Relaxed structures from a DFT study of Mo substituting for Si at the (110) twin boundary in MnP-type NiSi

They can include metastable forms and reference structures, such as a clean host or a free molecule. Learned potentials proposed many of the starting structures, and made any amorphous part.

A periodic cell (1 Mo, 72 Ni and 71 Si atoms, net moment 1.2 μB), relaxed in r2SCAN with the first 24 atoms held:
144
Lattice="5.5689 6.1081 0 -5.5689 6.1081 0 0 0 25.0817" pbc="T T T"
Ni -0.311 5.533 0.007
Ni -0.311 11.641 0.007
Si -0.963 3.313 0.412
Si -0.963 9.421 0.412
Si -1.763 7.01 0.972
Si 3.806 7.011 0.972
Ni 0.387 1.621 1.335
Ni -2.457 4.832 1.305
Ni 3.112 4.832 1.305
Ni 0.387 7.729 1.335
Si -4.619 5.471 1.932
Si 0.95 5.47 1.932
Si -1.834 2.417 23.15
Si -1.834 8.524 23.15
Ni -2.398 4.675 23.747
Ni 3.171 4.675 23.747
Ni 0.327 1.778 23.777
Ni 0.327 7.886 23.777
Si 1.022 3.957 24.109
Si 1.022 10.065 24.109
Si -3.747 6.367 24.67
Si 1.822 6.367 24.67
Ni -3.096 8.587 25.075
Ni 2.473 8.587 25.075
Si 1.886 3.089 2.245
Si 1.876 9.198 2.24
Ni -0.355 3.77 2.723
Ni -0.356 9.882 2.738
Ni -3.125 6.92 2.848
Ni 2.449 6.913 2.852
Si -0.919 1.548 3.264
Si -0.916 7.669 3.277
Si -1.872 5.18 3.609
Si 3.709 5.183 3.635
Ni 0.344 5.952 4.125
Ni -2.455 2.961 4.191
Ni -5.242 5.935 4.155
Ni -2.444 9.068 4.217
Si 0.941 3.696 4.636
Si 0.916 9.782 4.663
Si -3.758 7.372 5.066
Si 1.849 7.366 5.074
Ni -0.358 1.994 5.51
Ni -3.158 5.104 5.561
Ni 2.445 5.124 5.58
Ni -0.346 8.09 5.574
Si -1 5.813 5.943
Si 4.649 5.835 6.082
Si -1.838 3.421 6.455
Si -1.87 9.527 6.493
Ni 0.34 4.141 6.891
Ni -2.496 7.276 6.929
Ni 3.149 7.266 6.969
Ni 0.336 10.239 6.995
Si 1.002 8.017 7.438
Si 0.906 1.908 7.453
Si -3.718 5.588 7.881
Si 1.803 5.589 7.877
Ni -0.418 6.359 8.033
Ni 5.218 6.292 8.347
Ni 2.427 3.308 8.408
Ni 2.503 9.458 8.367
Si -0.846 4.052 8.893
Si -0.986 10.242 8.928
Si -1.818 7.697 9.212
Si 3.652 7.686 9.268
Ni 0.383 8.592 9.566
Ni 0.322 2.263 9.718
Ni -2.355 5.496 9.788
Ni 3.015 5.486 9.803
Mo 0.433 6.078 10.247
Si -4.623 6.119 10.299
Si 1.911 9.867 10.624
Si 1.821 3.76 10.661
Ni -3.083 7.564 11.198
Ni 2.324 7.554 11.202
Ni -0.267 10.462 11.269
Ni -0.307 4.069 11.423
Si -0.847 8.206 11.48
Si -1.086 2.019 11.615
Si -1.68 5.809 12.101
Si 3.701 5.795 12.083
Ni 0.308 0.507 12.541
Ni 3.158 3.563 12.541
Ni -2.477 3.589 12.586
Ni 0.388 6.743 12.758
Si 0.981 2.746 12.944
Si 0.988 8.939 12.979
Si -3.779 5.193 13.51
Si 1.833 5.167 13.547
Ni -0.343 4.489 13.912
Ni -3.102 7.36 13.853
Ni 2.523 7.383 13.886
Ni -0.374 10.598 13.919
Si -0.985 6.715 14.53
Si 4.659 6.743 14.48
Si -1.849 3.022 14.811
Si -1.894 9.133 14.796
Ni 0.35 8.409 15.236
Ni 0.375 2.345 15.304
Ni -2.457 5.296 15.431
Ni 3.146 5.322 15.442
Si 0.937 4.574 15.843
Si 0.909 10.648 15.831
Si -3.698 7.042 16.198
Si 1.863 7.041 16.194
Ni -0.335 6.285 16.743
Ni 5.249 6.285 16.718
Ni 2.459 3.16 16.768
Ni 2.454 9.261 16.753
Si -0.923 2.429 17.21
Si -0.918 8.541 17.187
Si -1.848 4.861 17.653
Si 3.738 4.864 17.651
Ni 0.352 4.133 18.091
Ni -2.433 7.126 18.143
Ni 3.137 7.122 18.136
Ni 0.358 10.245 18.092
Si -4.63 6.407 18.628
Si 0.942 6.406 18.634
Si 1.868 2.733 19.021
Si 1.873 8.843 19.014
Ni -0.327 2.018 19.509
Ni -0.326 8.124 19.498
Ni -3.115 5.008 19.561
Ni 2.457 5.006 19.555
Si -0.916 4.277 20.002
Si -0.913 10.385 20
Si -1.832 6.71 20.438
Si 3.734 6.71 20.436
Ni -2.434 2.86 20.923
Ni -5.218 5.99 20.892
Ni 0.352 5.991 20.892
Ni -2.431 8.968 20.92
Si 0.935 8.217 21.448
Si 0.938 2.109 21.452
Si -3.685 4.581 21.814
Si 1.887 4.582 21.81
Ni -0.324 3.842 22.224
Ni -0.325 9.951 22.224
Ni -3.127 6.811 22.351
Ni 2.442 6.812 22.351
Si -0.893 6.136 22.846
Si 4.677 6.134 22.847

A slab (1 Mo, 72 Ni and 71 Si atoms), relaxed in r2SCAN with the first 24 atoms held:
144
Lattice="5.5689 6.1081 0 -5.5689 6.1081 0 0 0 37.12" pbc="T T F"
Si -1.821 2.359 17.306
Si -1.821 8.467 17.306
Ni 0.339 1.717 17.931
Ni -2.386 4.613 17.909
Ni 3.183 4.613 17.909
Ni 0.339 7.825 17.931
Si 1.032 3.9 18.268
Si 1.032 10.008 18.268
Si -3.737 6.305 18.835
Si 1.832 6.305 18.835
Ni -0.304 5.476 19.248
Ni -3.089 8.527 19.225
Ni 2.48 8.527 19.225
Ni -0.304 11.584 19.248
Si -0.96 3.261 19.644
Si -0.96 9.369 19.644
Si -1.754 6.962 20.218
Si 3.815 6.962 20.218
Ni -2.452 4.786 20.535
Ni 3.117 4.786 20.535
Ni 0.395 1.574 20.56
Ni 0.395 7.682 20.56
Si -4.607 5.432 21.175
Si 0.962 5.431 21.175
Si -1.663 5.74 6.576
Ni -0.049 0.29 6.67
Si 3.356 5.748 6.758
Si 0.507 2.373 6.925
Ni -2.539 3.574 6.936
Ni 0.75 6.229 6.892
Ni -1.093 7.959 7.043
Si 1.021 8.624 7.009
Si -3.999 5.089 7.489
Mo 2.068 3.976 7.783
Ni -0.424 4.302 7.984
Ni -3.287 7.257 7.971
Ni -0.534 10.429 7.997
Ni 2.474 7.347 8.228
Si -0.64 6.461 8.679
Si 4.667 6.683 8.674
Si -1.87 2.94 9.003
Si -1.824 8.856 8.991
Ni 0.367 2.299 9.446
Ni -2.505 5.224 9.383
Ni 0.357 8.362 9.487
Ni 3.178 5.305 9.656
Si 0.92 4.574 9.932
Si 0.845 10.612 9.908
Si -3.689 6.943 10.327
Si 1.879 6.986 10.432
Ni 2.444 3.103 10.85
Ni -0.333 6.248 10.914
Ni 5.262 6.252 10.887
Ni 2.426 9.255 10.899
Si -0.925 2.401 11.374
Si -0.936 8.506 11.384
Si -1.888 4.852 11.732
Si 3.722 4.821 11.806
Ni 0.346 4.105 12.213
Ni 0.349 10.213 12.248
Ni -2.436 7.09 12.32
Ni 3.148 7.098 12.345
Si -4.619 6.375 12.779
Si 0.946 6.365 12.811
Si 1.861 2.711 13.139
Si 1.856 8.808 13.17
Ni -0.324 1.981 13.667
Ni -3.112 4.954 13.696
Ni 2.457 4.957 13.726
Ni -0.33 8.085 13.68
Si -0.917 4.237 14.128
Si -0.918 10.343 14.152
Si -1.834 6.652 14.602
Si 3.747 6.659 14.612
Ni -5.208 5.933 15.039
Ni -2.426 2.811 15.067
Ni 0.353 5.936 15.054
Ni -2.433 8.915 15.064
Si 0.944 2.054 15.605
Si 0.949 8.163 15.613
Si -3.67 4.53 15.965
Si 1.893 4.527 15.973
Ni -0.318 3.787 16.369
Ni -0.315 9.895 16.375
Ni -3.122 6.759 16.514
Ni 2.45 6.759 16.521
Si -0.889 6.076 17.005
Si 4.688 6.074 17.003
Si 1.898 3.034 21.468
Si 1.897 9.142 21.467
Ni -0.342 3.723 21.956
Ni -0.342 9.831 21.956
Ni -3.105 6.859 22.112
Ni 2.464 6.86 22.112
Si -0.891 1.494 22.507
Si -0.891 7.602 22.507
Si -1.838 5.128 22.864
Si 3.73 5.128 22.864
Ni -2.435 2.9 23.431
Ni -5.216 5.881 23.408
Ni 0.353 5.881 23.407
Ni -2.435 9.008 23.431
Si 0.954 3.626 23.863
Si 0.954 9.734 23.863
Si -3.718 7.313 24.341
Si 1.851 7.313 24.341
Ni -0.332 1.934 24.758
Ni -3.113 5.06 24.792
Ni 2.456 5.06 24.792
Ni -0.332 8.042 24.758
Si -0.927 5.797 25.323
Si 4.643 5.797 25.324
Si -1.86 3.337 25.685
Si -1.86 9.446 25.685
Ni 0.35 4.074 26.116
Ni 0.35 10.182 26.116
Ni -2.436 7.197 26.231
Ni 3.133 7.197 26.232
Si 0.909 1.814 26.721
Si 0.909 7.923 26.722
Si -3.726 5.484 27.082
Si 1.842 5.484 27.081
Ni 2.44 3.236 27.599
Ni -0.316 6.188 27.611
Ni 5.253 6.188 27.612
Ni 2.44 9.344 27.6
Si -0.97 3.973 27.994
Si -0.97 10.081 27.994
Si -1.796 7.625 28.52
Si 3.774 7.626 28.521
Ni 0.312 2.346 28.91
Ni -2.43 5.442 28.912
Ni 3.139 5.443 28.91
Ni 0.311 8.454 28.911
Si -4.501 6.293 29.512
Si 1.068 6.293 29.511
Si 1.752 3.902 29.874
Si 1.749 10.011 29.875
Ni -0.296 4.683 30.008
Ni -0.298 10.792 30.008
Ni -3.199 7.902 30.161
Ni 2.37 7.903 30.16
Si -1.513 3.046 30.623
Si -1.509 9.15 30.623

A slab (72 Ni and 72 Si atoms), relaxed in r2SCAN with the first 24 atoms held:
144
Lattice="5.5689 6.1081 0 -5.5689 6.1081 0 0 0 37.12" pbc="T T F"
Si -1.821 2.359 17.306
Si -1.821 8.467 17.306
Ni 0.339 1.717 17.931
Ni -2.386 4.613 17.909
Ni 3.183 4.613 17.909
Ni 0.339 7.825 17.931
Si 1.032 3.9 18.268
Si 1.032 10.008 18.268
Si -3.737 6.305 18.835
Si 1.832 6.305 18.835
Ni -0.304 5.476 19.248
Ni -3.089 8.527 19.225
Ni 2.48 8.527 19.225
Ni -0.304 11.584 19.248
Si -0.96 3.261 19.644
Si -0.96 9.369 19.644
Si -1.754 6.962 20.218
Si 3.815 6.962 20.218
Ni -2.452 4.786 20.535
Ni 3.117 4.786 20.535
Ni 0.395 1.574 20.56
Ni 0.395 7.682 20.56
Si -4.607 5.432 21.175
Si 0.962 5.431 21.175
Si -1.505 5.794 6.559
Ni -0.032 0.276 6.693
Si 3.327 5.792 6.845
Ni 0.912 6.214 6.901
Si 0.09 2.402 6.996
Ni -2.365 3.661 6.983
Ni -0.989 7.967 7.126
Si 1.118 8.736 7.053
Si 1.886 4.003 7.51
Si -3.853 5.229 7.461
Ni -3.395 7.601 7.859
Ni -0.372 10.439 8.002
Ni -0.29 4.348 8.08
Ni 2.51 7.453 8.286
Si -0.482 6.504 8.696
Si 4.686 6.659 8.709
Si -1.903 9.025 8.937
Si -1.812 3.002 9.056
Ni 3.092 5.154 9.377
Ni -2.41 5.305 9.364
Ni 0.348 2.317 9.524
Ni 0.354 8.433 9.502
Si 0.954 10.678 9.893
Si 0.935 4.554 10.015
Si -3.651 6.997 10.267
Si 1.877 6.935 10.396
Ni 2.446 3.113 10.926
Ni 5.26 6.243 10.884
Ni -0.352 6.27 10.932
Ni 2.438 9.23 10.903
Si -0.935 2.389 11.422
Si -0.957 8.521 11.37
Si -1.885 4.84 11.737
Si 3.71 4.853 11.735
Ni 0.35 10.209 12.215
Ni 0.341 4.103 12.269
Ni -2.443 7.085 12.31
Ni 3.133 7.088 12.35
Si -4.62 6.372 12.768
Si 0.952 6.367 12.803
Si 1.862 2.691 13.178
Si 1.848 8.81 13.169
Ni -0.327 1.975 13.684
Ni 2.463 4.947 13.698
Ni -3.12 4.953 13.689
Ni -0.335 8.08 13.658
Si -0.912 10.337 14.13
Si -0.938 4.235 14.154
Si 3.738 6.647 14.613
Si -1.843 6.657 14.594
Ni -5.212 5.933 15.034
Ni 0.35 5.928 15.042
Ni -2.436 2.805 15.072
Ni -2.424 8.921 15.074
Si 0.949 2.054 15.615
Si 0.937 8.159 15.608
Si -3.676 4.531 15.964
Si 1.896 4.53 15.966
Ni -0.319 3.787 16.378
Ni -0.317 9.898 16.375
Ni -3.12 6.757 16.52
Ni 2.445 6.758 16.521
Si -0.887 6.075 17
Si 4.686 6.074 17
Si 1.897 3.034 21.468
Si 1.897 9.142 21.467
Ni -0.342 3.724 21.957
Ni -0.342 9.832 21.955
Ni -3.105 6.86 22.112
Ni 2.463 6.86 22.112
Si -0.892 1.495 22.507
Si -0.891 7.604 22.507
Si -1.838 5.13 22.864
Si 3.731 5.13 22.864
Ni -2.435 2.902 23.431
Ni -5.215 5.884 23.407
Ni 0.353 5.884 23.408
Ni -2.435 9.011 23.431
Si 0.954 3.629 23.864
Si 0.953 9.738 23.864
Si -3.718 7.317 24.342
Si 1.85 7.317 24.34
Ni -0.333 1.938 24.758
Ni -3.113 5.064 24.791
Ni 2.456 5.064 24.791
Ni -0.333 8.046 24.759
Si -0.926 5.802 25.324
Si 4.642 5.801 25.322
Si -1.859 3.343 25.684
Si -1.861 9.45 25.686
Ni 0.351 4.08 26.117
Ni 0.349 10.187 26.116
Ni -2.436 7.202 26.233
Ni 3.133 7.202 26.23
Si 0.908 1.821 26.722
Si 0.909 7.928 26.721
Si -3.729 5.49 27.079
Si 1.844 5.49 27.083
Ni 2.439 3.242 27.601
Ni -0.315 6.195 27.613
Ni 5.251 6.194 27.609
Ni 2.439 9.351 27.598
Si -0.972 3.98 27.993
Si -0.97 10.087 27.995
Si -1.793 7.634 28.522
Si 3.771 7.63 28.519
Ni 0.309 2.353 28.911
Ni 3.14 5.447 28.916
Ni -2.431 5.452 28.907
Ni 0.313 8.461 28.91
Si -4.503 6.3 29.509
Si 1.068 6.301 29.514
Si 1.745 3.909 29.876
Si 1.754 10.018 29.873
Ni -0.301 4.694 30.007
Ni -0.293 10.795 30.01
Ni -3.201 7.909 30.159
Ni 2.372 7.909 30.162
Si -1.506 3.046 30.62
Si -1.519 9.164 30.625

A slab (1 Mo, 72 Ni and 71 Si atoms), relaxed in r2SCAN with the first 24 atoms held:
144
Lattice="5.5689 6.1081 0 -5.5689 6.1081 0 0 0 37.12" pbc="T T F"
Si -1.821 2.359 17.306
Si -1.821 8.467 17.306
Ni 0.339 1.717 17.931
Ni -2.386 4.613 17.909
Ni 3.183 4.613 17.909
Ni 0.339 7.825 17.931
Si 1.032 3.9 18.268
Si 1.032 10.008 18.268
Si -3.737 6.305 18.835
Si 1.832 6.305 18.835
Ni -0.304 5.476 19.248
Ni -3.089 8.527 19.225
Ni 2.48 8.527 19.225
Ni -0.304 11.584 19.248
Si -0.96 3.261 19.644
Si -0.96 9.369 19.644
Si -1.754 6.962 20.218
Si 3.815 6.962 20.218
Ni -2.452 4.786 20.535
Ni 3.117 4.786 20.535
Ni 0.395 1.574 20.56
Ni 0.395 7.682 20.56
Si -4.607 5.432 21.175
Si 0.962 5.431 21.175
Si -1.678 5.714 6.49
Si 3.891 5.714 6.491
Ni 0.268 0.664 6.888
Ni -2.466 3.626 6.942
Ni 3.103 3.626 6.942
Ni 0.268 6.773 6.888
Si 0.973 2.782 7.088
Si 0.973 8.89 7.088
Si -3.854 5.217 7.542
Si 1.715 5.217 7.542
Ni -3.097 7.354 8.02
Ni 2.472 7.354 8.02
Ni -0.346 4.447 8.071
Ni -0.346 10.555 8.071
Si -0.966 6.739 8.691
Si 4.603 6.739 8.691
Si -1.859 2.967 8.978
Si -1.859 9.076 8.977
Ni 0.361 2.299 9.463
Ni -2.452 5.243 9.475
Ni 3.118 5.243 9.475
Ni 0.361 8.407 9.463
Si 0.936 4.534 9.973
Si 0.935 10.643 9.973
Si -3.68 6.992 10.336
Si 1.889 6.992 10.335
Ni 2.45 3.128 10.917
Ni -0.332 6.24 10.872
Ni 5.237 6.24 10.872
Ni 2.45 9.236 10.918
Si -0.926 2.393 11.378
Si -0.926 8.501 11.378
Si -1.857 4.843 11.763
Si 3.712 4.843 11.763
Ni 0.348 4.103 12.25
Ni -2.437 7.093 12.316
Ni 3.131 7.093 12.316
Ni 0.348 10.211 12.251
Si -4.626 6.368 12.77
Si 0.942 6.369 12.77
Si 1.857 2.696 13.176
Si 1.857 8.804 13.176
Ni -0.328 1.973 13.664
Ni -3.115 4.957 13.698
Ni 2.454 4.957 13.698
Ni -0.329 8.081 13.664
Si -0.923 4.231 14.151
Si -0.923 10.339 14.151
Si -1.835 6.656 14.597
Si 3.734 6.657 14.597
Ni -5.215 5.936 15.037
Ni 0.354 5.936 15.036
Ni -2.43 2.81 15.074
Ni -2.43 8.918 15.074
Si 0.942 2.055 15.607
Si 0.942 8.164 15.608
Si -3.677 4.532 15.966
Si 1.892 4.532 15.966
Ni -0.319 3.791 16.38
Ni -0.319 9.899 16.38
Ni -3.122 6.759 16.514
Ni 2.448 6.759 16.513
Si -0.886 6.076 16.999
Si 4.683 6.076 16.999
Si 1.896 3.036 21.467
Si 1.898 9.143 21.468
Ni -0.343 3.723 21.954
Ni -0.338 9.831 21.957
Ni -3.108 6.863 22.113
Ni 2.466 6.861 22.114
Si -0.891 1.496 22.512
Si -0.893 7.604 22.505
Si -1.84 5.13 22.859
Si 3.736 5.131 22.857
Ni -2.433 2.904 23.432
Ni -5.215 5.889 23.417
Ni 0.353 5.886 23.402
Ni -2.434 9.015 23.427
Si 0.954 3.63 23.859
Si 0.964 9.738 23.859
Si -3.718 7.327 24.347
Si 1.853 7.318 24.343
Ni -0.334 1.943 24.767
Ni -3.112 5.073 24.79
Ni 2.461 5.065 24.778
Ni -0.331 8.054 24.754
Si -0.945 5.804 25.297
Si 4.656 5.814 25.342
Si -1.868 3.346 25.698
Si -1.845 9.467 25.674
Ni 0.325 4.081 26.112
Ni 0.384 10.219 26.109
Ni -2.439 7.207 26.233
Ni 3.133 7.192 26.242
Si 0.931 1.827 26.731
Si 0.911 7.96 26.709
Si 1.797 5.495 27.032
Si -3.675 5.494 27.145
Ni 2.458 3.263 27.578
Ni -0.37 6.216 27.555
Ni 5.317 6.193 27.647
Ni 2.46 9.361 27.627
Si -0.913 10.045 27.968
Si -0.904 4.002 28.078
Si 3.817 7.718 28.425
Si -1.833 7.634 28.543
Ni 3.145 5.505 28.809
Ni 0.425 2.35 28.922
Ni 0.29 8.351 28.892
Ni -2.447 5.372 29.058
Si 1.02 6.199 29.43
Si -4.523 6.136 29.717
Si 2.011 3.882 29.997
Si 1.624 9.88 29.966
Ni -0.162 4.518 30.145
Ni 2.357 7.803 30.112
Ni -3.138 7.81 30.236
Mo -0.776 10.522 30.304
Ni 4.615 6.887 30.365
Si -1.568 3.002 30.779

A slab (1 Mo, 72 Ni and 71 Si atoms), relaxed in r2SCAN with the first 24 atoms held:
144
Lattice="5.5689 6.1081 0 -5.5689 6.1081 0 0 0 37.12" pbc="T T F"
Si -1.821 2.359 17.306
Si -1.821 8.467 17.306
Ni 0.339 1.717 17.931
Ni -2.386 4.613 17.909
Ni 3.183 4.613 17.909
Ni 0.339 7.825 17.931
Si 1.032 3.9 18.268
Si 1.032 10.008 18.268
Si -3.737 6.305 18.835
Si 1.832 6.305 18.835
Ni -0.304 5.476 19.248
Ni -3.089 8.527 19.225
Ni 2.48 8.527 19.225
Ni -0.304 11.584 19.248
Si -0.96 3.261 19.644
Si -0.96 9.369 19.644
Si -1.754 6.962 20.218
Si 3.815 6.962 20.218
Ni -2.452 4.786 20.535
Ni 3.117 4.786 20.535
Ni 0.395 1.574 20.56
Ni 0.395 7.682 20.56
Si -4.607 5.432 21.175
Si 0.962 5.431 21.175
Si -1.703 5.747 6.586
Ni 0.351 0.821 6.949
Ni 0.295 6.774 6.893
Ni 3.198 3.626 6.983
Ni -2.519 3.662 6.98
Si 1.119 2.889 7.126
Si 0.867 8.952 7.131
Si -3.911 5.257 7.544
Si 1.864 5.301 7.502
Ni -0.292 4.471 8.043
Ni -3.037 7.365 8.059
Ni 2.375 7.48 8.156
Ni -0.363 10.648 8.192
Si 4.502 6.736 8.557
Si -0.905 6.774 8.72
Si -1.817 3.005 8.973
Si -1.852 9.124 9.035
Ni 0.36 2.301 9.416
Ni -2.43 5.261 9.464
Ni 3.094 5.285 9.527
Ni 0.347 8.47 9.55
Si 0.932 4.553 9.955
Si 0.982 10.676 9.995
Si -3.675 7.016 10.332
Si 1.853 7.005 10.382
Ni 5.237 6.25 10.813
Ni 2.434 3.153 10.942
Ni -0.336 6.256 10.895
Ni 2.473 9.246 10.916
Si -0.901 2.386 11.357
Si -0.956 8.514 11.418
Si -1.848 4.848 11.757
Si 3.724 4.86 11.775
Ni 0.346 4.106 12.244
Ni 0.355 10.211 12.248
Ni -2.45 7.096 12.328
Ni 3.143 7.101 12.307
Si -4.644 6.365 12.746
Si 0.944 6.373 12.786
Si 1.846 2.699 13.183
Si 1.863 8.802 13.177
Ni -0.331 1.973 13.659
Ni -3.118 4.956 13.684
Ni 2.454 4.959 13.702
Ni -0.329 8.085 13.683
Si -0.923 4.234 14.146
Si -0.925 10.34 14.149
Si -1.839 6.651 14.601
Si 3.733 6.661 14.591
Ni -5.217 5.935 15.029
Ni 0.351 5.936 15.044
Ni -2.428 2.814 15.077
Ni -2.433 8.916 15.076
Si 0.938 2.054 15.606
Si 0.948 8.164 15.615
Si -3.677 4.536 15.961
Si 1.89 4.53 15.967
Ni -0.319 3.791 16.381
Ni -0.318 9.899 16.377
Ni -3.126 6.76 16.516
Ni 2.45 6.756 16.514
Si -0.889 6.078 17.001
Si 4.686 6.075 16.997
Si 1.902 3.035 21.474
Si 1.896 9.142 21.476
Ni -0.341 3.721 21.948
Ni -0.337 9.831 21.972
Ni -3.109 6.865 22.094
Ni 2.462 6.865 22.12
Si -0.903 1.501 22.511
Si -0.891 7.612 22.517
Si -1.834 5.134 22.843
Si 3.728 5.128 22.86
Ni -2.437 2.915 23.441
Ni -5.234 5.881 23.406
Ni 0.37 5.902 23.389
Ni -2.431 9.009 23.454
Si 0.953 3.639 23.855
Si 0.954 9.741 23.887
Si -3.769 7.33 24.288
Si 1.861 7.33 24.37
Ni -0.357 1.953 24.765
Ni -3.115 5.075 24.773
Ni 2.468 5.072 24.782
Ni -0.312 8.061 24.791
Si -0.937 5.782 25.24
Si 4.671 5.824 25.374
Si -1.887 3.357 25.73
Si -1.815 9.502 25.712
Ni 0.333 4.077 26.087
Ni -2.436 7.228 26.084
Ni 0.386 10.206 26.186
Ni 3.139 7.215 26.273
Si 0.93 1.822 26.703
Si 0.926 7.991 26.818
Si 1.801 5.509 27.008
Si -3.601 5.472 27.102
Ni -0.325 6.195 27.462
Ni 2.429 3.261 27.564
Ni 5.356 6.181 27.65
Ni 2.521 9.348 27.713
Si -0.8 3.906 28.08
Si -1.91 7.599 28.246
Si -0.836 10.109 28.18
Si 3.859 7.632 28.541
Ni 3.034 5.425 28.842
Ni -2.229 5.44 28.945
Ni 0.465 2.171 29.03
Ni 0.051 8.159 29.058
Si 0.869 6.089 29.569
Si -4.163 6.219 29.641
Si 1.865 3.813 29.913
Ni 0.959 10.086 29.995
Ni 2.34 7.809 30.089
Ni -2.75 7.958 30.191
Ni -0.304 4.275 30.275
Mo 4.775 5.949 30.409
Si -2.525 3.84 30.498
Si -1.168 9.586 30.711
Si -0.984 2.164 31.034

A slab (72 Ni and 72 Si atoms), relaxed in r2SCAN with the first 24 atoms held:
144
Lattice="5.5689 6.1081 0 -5.5689 6.1081 0 0 0 37.12" pbc="T T F"
Si -1.821 2.359 17.306
Si -1.821 8.467 17.306
Ni 0.339 1.717 17.931
Ni -2.386 4.613 17.909
Ni 3.183 4.613 17.909
Ni 0.339 7.825 17.931
Si 1.032 3.9 18.268
Si 1.032 10.008 18.268
Si -3.737 6.305 18.835
Si 1.832 6.305 18.835
Ni -0.304 5.476 19.248
Ni -3.089 8.527 19.225
Ni 2.48 8.527 19.225
Ni -0.304 11.584 19.248
Si -0.96 3.261 19.644
Si -0.96 9.369 19.644
Si -1.754 6.962 20.218
Si 3.815 6.962 20.218
Ni -2.452 4.786 20.535
Ni 3.117 4.786 20.535
Ni 0.395 1.574 20.56
Ni 0.395 7.682 20.56
Si -4.607 5.432 21.175
Si 0.962 5.431 21.175
Si -1.703 5.748 6.586
Ni 0.351 0.822 6.949
Ni 0.295 6.775 6.893
Ni 3.198 3.628 6.983
Ni -2.519 3.663 6.981
Si 1.119 2.891 7.127
Si 0.867 8.954 7.132
Si -3.911 5.259 7.545
Si 1.865 5.302 7.503
Ni -0.292 4.473 8.044
Ni -3.037 7.366 8.06
Ni 2.375 7.482 8.157
Ni -0.364 10.65 8.192
Si 4.501 6.738 8.558
Si -0.905 6.776 8.72
Si -1.817 3.006 8.973
Si -1.853 9.126 9.036
Ni 0.36 2.303 9.417
Ni -2.43 5.263 9.465
Ni 3.094 5.287 9.528
Ni 0.347 8.471 9.55
Si 0.932 4.555 9.956
Si 0.983 10.678 9.995
Si -3.676 7.017 10.333
Si 1.852 7.006 10.383
Ni 5.237 6.251 10.814
Ni 2.434 3.155 10.942
Ni -0.336 6.258 10.895
Ni 2.473 9.247 10.916
Si -0.901 2.387 11.358
Si -0.956 8.515 11.418
Si -1.848 4.85 11.758
Si 3.725 4.861 11.775
Ni 0.346 4.107 12.244
Ni 0.355 10.212 12.248
Ni -2.45 7.097 12.328
Ni 3.143 7.102 12.306
Si -4.644 6.366 12.746
Si 0.944 6.375 12.786
Si 1.846 2.7 13.184
Si 1.863 8.803 13.177
Ni -0.33 1.974 13.66
Ni -3.118 4.957 13.684
Ni 2.454 4.96 13.703
Ni -0.329 8.086 13.683
Si -0.923 4.235 14.146
Si -0.925 10.341 14.149
Si -1.839 6.652 14.601
Si 3.733 6.662 14.591
Ni -5.217 5.936 15.03
Ni 0.351 5.937 15.044
Ni -2.428 2.815 15.078
Ni -2.433 8.917 15.076
Si 0.938 2.055 15.605
Si 0.948 8.164 15.615
Si -3.677 4.537 15.961
Si 1.89 4.53 15.967
Ni -0.319 3.792 16.38
Ni -0.318 9.899 16.377
Ni -3.126 6.76 16.516
Ni 2.45 6.756 16.514
Si -0.89 6.079 17.002
Si 4.686 6.075 16.998
Si 1.896 3.037 21.471
Si 1.895 9.145 21.472
Ni -0.343 3.726 21.955
Ni -0.341 9.83 21.969
Ni -3.108 6.868 22.1
Ni 2.463 6.862 22.111
Si -0.897 1.502 22.511
Si -0.894 7.605 22.507
Si -1.848 5.129 22.861
Si 3.729 5.13 22.87
Ni -2.438 2.907 23.437
Ni -5.22 5.886 23.398
Ni 0.356 5.883 23.398
Ni -2.435 9.01 23.441
Si 0.949 3.626 23.868
Si 0.95 9.742 23.884
Si -3.731 7.315 24.317
Si 1.855 7.313 24.342
Ni -0.343 1.932 24.774
Ni -3.118 5.059 24.802
Ni 2.462 5.053 24.802
Ni -0.332 8.049 24.762
Si -0.94 5.784 25.277
Si 4.659 5.787 25.324
Si -1.87 3.337 25.713
Si -1.83 9.47 25.712
Ni 0.337 4.077 26.119
Ni -2.436 7.206 26.179
Ni 3.14 7.18 26.239
Ni 0.372 10.2 26.184
Si 0.94 1.824 26.699
Si 0.939 7.945 26.702
Si -3.65 5.473 27.134
Si 1.819 5.487 27.081
Ni -0.332 6.196 27.516
Ni 2.445 3.251 27.609
Ni 5.279 6.21 27.614
Ni 2.465 9.359 27.63
Si -0.9 3.958 28.072
Si -0.898 10.105 28.112
Si -1.842 7.601 28.404
Si 3.746 7.662 28.466
Ni 0.228 8.294 28.889
Ni 0.374 2.221 28.952
Ni -2.337 5.427 29.027
Ni 3.099 5.448 28.962
Si -4.385 6.203 29.513
Si 0.854 6.112 29.564
Si 1.808 3.813 29.885
Ni 2.294 7.832 30.104
Ni -3.013 7.89 30.211
Ni -0.354 4.257 30.27
Ni 0.849 10.118 30.276
Si -2.556 3.8 30.625
Si 4.712 5.512 30.592
Si -1.167 9.114 30.622
Si -1.031 1.938 30.826
